Relaxed crystal structures

Ga4SiO8 (C2/m), relaxed in r2SCANh:
{"group": "C2/m", "cell": {"a": 12.251, "b": 2.934, "c": 9.285, "beta": 126.2}, "sites": [["Ga", "4i", 0.2435, 0, 0.6433], ["Ga", "4i", 0.461, 0, 0.2773], ["Si", "2a", 0, 0, 0], ["O", "4i", 0.1155, 0, 0.7027], ["O", "4i", 0.1521, 0, 0.2068], ["O", "4i", 0.3545, 0, 0.5369], ["O", "4i", 0.4447, 0, 0.0681]]}

Ga24ZrSi5O48 (P2/m), relaxed in r2SCANh:
{"group": "P2/m", "cell": {"a": 9.322, "b": 8.889, "c": 10.201, "beta": 102.62}, "sites": [["Ga", "2m", 0.1842, 0, 0.4573], ["Ga", "2m", 0.4023, 0, 0.7523], ["Ga", "2n", 0.0997, 0.5, 0.7453], ["Ga", "2n", 0.316, 0.5, 0.0357], ["Ga", "4o", 0.1054, 0.1707, 0.7354], ["Ga", "4o", 0.1838, 0.3339, 0.4605], ["Ga", "4o", 0.3228, 0.1714, 0.0344], ["Ga", "4o", 0.4006, 0.3345, 0.7542], ["Zr", "1a", 0, 0, 0], ["Si", "1h", 0.5, 0.5, 0.5], ["Si", "2i", 0, 0.3403, 0], ["Si", "2l", 0.5, 0.1669, 0.5], ["O", "2m", 0.0631, 0, 0.8267], ["O", "2m", 0.1914, 0, 0.6396], ["O", "2m", 0.377, 0, 0.4443], ["O", "2m", 0.408, 0, 0.1128], ["O", "2n", 0.0863, 0.5, 0.3869], ["O", "2n", 0.1232, 0.5, 0.0529], ["O", "2n", 0.3159, 0.5, 0.8522], ["O", "2n", 0.4473, 0.5, 0.6517], ["O", "4o", 0.0532, 0.3337, 0.8445], ["O", "4o", 0.0861, 0.1678, 0.3875], ["O", "4o", 0.1335, 0.1915, 0.0572], ["O", "4o", 0.1847, 0.3348, 0.6443], ["O", "4o", 0.3218, 0.1671, 0.8516], ["O", "4o", 0.3761, 0.3339, 0.4456], ["O", "4o", 0.4172, 0.3367, 0.1125], ["O", "4o", 0.4495, 0.1679, 0.6522]]}

Ga24TiSi5O48 (P2/m), relaxed in r2SCANh:
{"group": "P2/m", "cell": {"a": 9.306, "b": 8.846, "c": 10.152, "beta": 102.21}, "sites": [["Ga", "2m", 0.184, 0, 0.4588], ["Ga", "2m", 0.4012, 0, 0.7543], ["Ga", "2n", 0.1, 0.5, 0.7445], ["Ga", "2n", 0.3159, 0.5, 0.0372], ["Ga", "4o", 0.1034, 0.1692, 0.7388], ["Ga", "4o", 0.1837, 0.3336, 0.4606], ["Ga", "4o", 0.3196, 0.1692, 0.0364], ["Ga", "4o", 0.4003, 0.334, 0.7553], ["Ti", "1a", 0, 0, 0], ["Si", "1h", 0.5, 0.5, 0.5], ["Si", "2i", 0, 0.3368, 0], ["Si", "2l", 0.5, 0.1668, 0.5], ["O", "2m", 0.0598, 0, 0.8364], ["O", "2m", 0.1872, 0, 0.6421], ["O", "2m", 0.3769, 0, 0.4445], ["O", "2m", 0.4102, 0, 0.1141], ["O", "2n", 0.0867, 0.5, 0.3857], ["O", "2n", 0.1232, 0.5, 0.054], ["O", "2n", 0.3167, 0.5, 0.8532], ["O", "2n", 0.4465, 0.5, 0.6519], ["O", "4o", 0.0542, 0.3334, 0.846], ["O", "4o", 0.0865, 0.1672, 0.3859], ["O", "4o", 0.1287, 0.1813, 0.0564], ["O", "4o", 0.1837, 0.3342, 0.6447], ["O", "4o", 0.3196, 0.1667, 0.8528], ["O", "4o", 0.3763, 0.3336, 0.4452], ["O", "4o", 0.4152, 0.3351, 0.1137], ["O", "4o", 0.4476, 0.1674, 0.6522]]}

Ga24Si5CO48 (P2/m), relaxed in r2SCANh:
{"group": "P2/m", "cell": {"a": 9.315, "b": 8.976, "c": 9.941, "beta": 102.13}, "sites": [["Ga", "2m", 0.1866, 0, 0.4566], ["Ga", "2m", 0.3959, 0, 0.7573], ["Ga", "2n", 0.0944, 0.5, 0.7353], ["Ga", "2n", 0.3171, 0.5, 0.0379], ["Ga", "4o", 0.1013, 0.1653, 0.744], ["Ga", "4o", 0.1872, 0.3268, 0.4557], ["Ga", "4o", 0.3149, 0.1671, 0.052], ["Ga", "4o", 0.3929, 0.3197, 0.7654], ["Si", "1a", 0, 0, 0], ["Si", "2i", 0, 0.3339, 0], ["Si", "2l", 0.5, 0.1632, 0.5], ["C", "1h", 0.5, 0.5, 0.5], ["O", "2m", 0.0575, 0, 0.8506], ["O", "2m", 0.1851, 0, 0.6475], ["O", "2m", 0.3798, 0, 0.4461], ["O", "2m", 0.4123, 0, 0.1175], ["O", "2n", 0.0945, 0.5, 0.3877], ["O", "2n", 0.1249, 0.5, 0.0565], ["O", "2n", 0.3324, 0.5, 0.8495], ["O", "2n", 0.4579, 0.5, 0.6036], ["O", "4o", 0.0583, 0.3356, 0.8475], ["O", "4o", 0.0785, 0.1636, 0.3872], ["O", "4o", 0.1215, 0.169, 0.0603], ["O", "4o", 0.1883, 0.3373, 0.6467], ["O", "4o", 0.3142, 0.1655, 0.8634], ["O", "4o", 0.3646, 0.2874, 0.4292], ["O", "4o", 0.4128, 0.3362, 0.1187], ["O", "4o", 0.4414, 0.1651, 0.6597]]}

Ga24SnSi5O48 (P2/m), relaxed in r2SCANh:
{"group": "P2/m", "cell": {"a": 9.316, "b": 8.878, "c": 10.177, "beta": 102.42}, "sites": [["Ga", "2m", 0.1838, 0, 0.4583], ["Ga", "2m", 0.4016, 0, 0.7533], ["Ga", "2n", 0.1001, 0.5, 0.7446], ["Ga", "2n", 0.3163, 0.5, 0.0362], ["Ga", "4o", 0.1043, 0.1707, 0.7371], ["Ga", "4o", 0.1838, 0.3339, 0.4604], ["Ga", "4o", 0.322, 0.1706, 0.0354], ["Ga", "4o", 0.4005, 0.3343, 0.7546], ["Sn", "1a", 0, 0, 0], ["Si", "1h", 0.5, 0.5, 0.5], ["Si", "2i", 0, 0.3396, 0], ["Si", "2l", 0.5, 0.1668, 0.5], ["O", "2m", 0.0615, 0, 0.8297], ["O", "2m", 0.189, 0, 0.6413], ["O", "2m", 0.3768, 0, 0.4446], ["O", "2m", 0.4091, 0, 0.1133], ["O", "2n", 0.0865, 0.5, 0.3865], ["O", "2n", 0.1233, 0.5, 0.0535], ["O", "2n", 0.3163, 0.5, 0.8525], ["O", "2n", 0.447, 0.5, 0.6517], ["O", "4o", 0.0539, 0.334, 0.8452], ["O", "4o", 0.0862, 0.1677, 0.3873], ["O", "4o", 0.1325, 0.1885, 0.0583], ["O", "4o", 0.1844, 0.3346, 0.6444], ["O", "4o", 0.3211, 0.1671, 0.8521], ["O", "4o", 0.3762, 0.3338, 0.4454], ["O", "4o", 0.4165, 0.3363, 0.113], ["O", "4o", 0.4487, 0.1675, 0.6522]]}

Ga24GeSi5O48 (P2/m), relaxed in r2SCANh:
{"group": "P2/m", "cell": {"a": 9.297, "b": 8.832, "c": 10.121, "beta": 101.97}, "sites": [["Ga", "2m", 0.1836, 0, 0.4601], ["Ga", "2m", 0.4004, 0, 0.7555], ["Ga", "2n", 0.1003, 0.5, 0.7438], ["Ga", "2n", 0.3162, 0.5, 0.038], ["Ga", "4o", 0.1018, 0.1686, 0.7412], ["Ga", "4o", 0.1838, 0.3335, 0.4605], ["Ga", "4o", 0.3184, 0.1681, 0.0378], ["Ga", "4o", 0.4001, 0.3337, 0.7559], ["Ge", "1a", 0, 0, 0], ["Si", "1h", 0.5, 0.5, 0.5], ["Si", "2i", 0, 0.3357, 0], ["Si", "2l", 0.5, 0.1667, 0.5], ["O", "2m", 0.0577, 0, 0.8415], ["O", "2m", 0.1844, 0, 0.6442], ["O", "2m", 0.3766, 0, 0.4447], ["O", "2m", 0.4114, 0, 0.1147], ["O", "2n", 0.087, 0.5, 0.3852], ["O", "2n", 0.1234, 0.5, 0.0548], ["O", "2n", 0.3173, 0.5, 0.8537], ["O", "2n", 0.4459, 0.5, 0.6519], ["O", "4o", 0.0548, 0.3339, 0.8469], ["O", "4o", 0.0868, 0.167, 0.3854], ["O", "4o", 0.1269, 0.1759, 0.0571], ["O", "4o", 0.1832, 0.3338, 0.645], ["O", "4o", 0.3189, 0.1669, 0.8536], ["O", "4o", 0.3765, 0.3334, 0.4449], ["O", "4o", 0.4141, 0.3345, 0.1146], ["O", "4o", 0.4465, 0.1669, 0.6522]]}

Ga24HfSi5O48 (P2/m), relaxed in r2SCANh:
{"group": "P2/m", "cell": {"a": 9.322, "b": 8.882, "c": 10.199, "beta": 102.57}, "sites": [["Ga", "2m", 0.1842, 0, 0.4573], ["Ga", "2m", 0.4021, 0, 0.7523], ["Ga", "2n", 0.0996, 0.5, 0.7453], ["Ga", "2n", 0.316, 0.5, 0.0358], ["Ga", "4o", 0.1051, 0.1704, 0.7356], ["Ga", "4o", 0.1838, 0.334, 0.4607], ["Ga", "4o", 0.3227, 0.1711, 0.0345], ["Ga", "4o", 0.4006, 0.3344, 0.7543], ["Hf", "1a", 0, 0, 0], ["Si", "1h", 0.5, 0.5, 0.5], ["Si", "2i", 0, 0.3399, 0], ["Si", "2l", 0.5, 0.1669, 0.5], ["O", "2m", 0.0625, 0, 0.8269], ["O", "2m", 0.1912, 0, 0.6397], ["O", "2m", 0.3771, 0, 0.4443], ["O", "2m", 0.4085, 0, 0.113], ["O", "2n", 0.0864, 0.5, 0.3867], ["O", "2n", 0.1232, 0.5, 0.053], ["O", "2n", 0.3159, 0.5, 0.8523], ["O", "2n", 0.4473, 0.5, 0.6517], ["O", "4o", 0.0533, 0.3336, 0.8448], ["O", "4o", 0.0862, 0.1679, 0.3875], ["O", "4o", 0.1332, 0.1897, 0.0571], ["O", "4o", 0.1845, 0.3348, 0.6444], ["O", "4o", 0.3216, 0.1671, 0.8517], ["O", "4o", 0.3761, 0.334, 0.4456], ["O", "4o", 0.417, 0.3366, 0.1126], ["O", "4o", 0.4494, 0.1679, 0.6522]]}
